Relaxed structures: F-43m InP(110) on Pmc21 ScAlN2(010) [wurtzite (10-10)]

2 cells of InP(110) on 3 of ScAlN2(010), with [001] along [10-1]; the film is strained by +2.7% and −2.2% in the plane and −0.1% along its normal. The learned potential PET-MAD placed the film on the substrate, for up to three pairs of terminations. DFT then relaxed up to 6 Å on each side of the interface, with the rest of the substrate held and the rest of the film rigid, and the same atoms of each slab alone.

The strained slab of F-43m InP(110) alone (22 In and 22 P atoms), relaxed in r2SCAN+rVV10:
44
Lattice="3.3217 4.9339 0 -6.6435 4.9339 0 0 0 34.56" pbc="T T F"
P -2.331 3.899 6.671
P -5.653 6.366 6.671
In 0.069 3.671 7.34
In -3.252 6.138 7.34
In -3.03 2.794 8.88
In -6.351 5.261 8.88
P 1.083 5.282 8.991
P -2.239 7.749 8.991
P -2.249 4.023 11.022
P -5.571 6.49 11.022
In 0.29 4.007 11.076
In -3.032 6.474 11.076
In -3.025 2.794 13.125
In -6.347 5.261 13.125
P 1.087 5.282 13.125
P -2.235 7.749 13.125
P -2.235 4.048 15.203
In 0.297 4.027 15.202
P -5.556 6.516 15.203
In -3.025 6.494 15.202
In -3.025 2.794 17.28
In -6.347 5.261 17.28
P 1.087 5.282 17.28
P -2.235 7.749 17.28
P -2.235 4.048 19.358
In 0.297 4.027 19.358
P -5.556 6.516 19.358
In -3.025 6.494 19.358
In -3.025 2.794 21.436
In -6.347 5.261 21.436
P 1.087 5.282 21.436
P -2.235 7.749 21.436
P -2.25 4.021 23.536
In 0.289 4.007 23.477
P -5.571 6.488 23.536
In -3.033 6.473 23.477
P 1.083 5.276 25.568
P -2.239 7.742 25.568
In -3.036 2.784 25.666
In -6.358 5.251 25.666
In 0.074 3.671 27.213
In -3.248 6.138 27.213
P -2.325 3.9 27.878
P -5.647 6.367 27.878
